Relaxed crystal structures

La2MgGeO6 (R-3), relaxed in r2SCAN:
{"group": "R-3", "cell": {"a": 5.521, "c": 13.336}, "sites": [["La", "6c", 0, 0, 0.2506], ["Mg", "3a", 0, 0, 0], ["Ge", "3b", 0, 0, 0.5], ["O", "18f", 0.0143, 0.4488, 0.2478]]}

Sr2LaBiO6 (P21/c), relaxed in r2SCAN:
{"group": "P2_1/c", "cell": {"a": 5.987, "b": 6.184, "c": 10.443, "beta": 124.7}, "sites": [["Sr", "4e", 0.2628, 0.0491, 0.7484], ["La", "2a", 0, 0, 0], ["Bi", "2d", 0.5, 0, 0.5], ["O", "4e", 0.16, 0.0469, 0.2673], ["O", "4e", 0.2681, 0.6887, 0.0522], ["O", "4e", 0.3795, 0.2186, 0.0625]]}

SrCaLaBiO6 (Pc), relaxed in r2SCAN:
{"group": "Pc", "cell": {"a": 5.848, "b": 6.067, "c": 10.244, "beta": 124.91}, "sites": [["Sr", "2a", 0, 0.2027, 0], ["Ca", "2a", 0.2635, 0.2455, 0.7498], ["La", "2a", 0.5265, 0.3073, 0.4968], ["Bi", "2a", 0.7633, 0.2472, 0.2503], ["O", "2a", 0.1216, 0.2056, 0.4868], ["O", "2a", 0.4255, 0.3013, 0.0127], ["O", "2a", 0.5268, 0.0655, 0.3085], ["O", "2a", 0.6318, 0.4741, 0.815], ["O", "2a", 0.8735, 0.0465, 0.6875], ["O", "2a", 0.9992, 0.4442, 0.2009]]}

La3InO6 (Cmc21), relaxed in r2SCAN:
{"group": "Cmc2_1", "cell": {"a": 9.465, "b": 11.902, "c": 5.841}, "sites": [["La", "4a", 0, 0.1034, 0], ["La", "8b", 0.1959, 0.3934, 0.0429], ["In", "4a", 0, 0.3139, 0.5676], ["O", "4a", 0, 0.2824, 0.2251], ["O", "4a", 0, 0.4681, 0.7336], ["O", "8b", 0.1594, 0.0135, 0.2731], ["O", "8b", 0.1595, 0.2364, 0.7566]]}
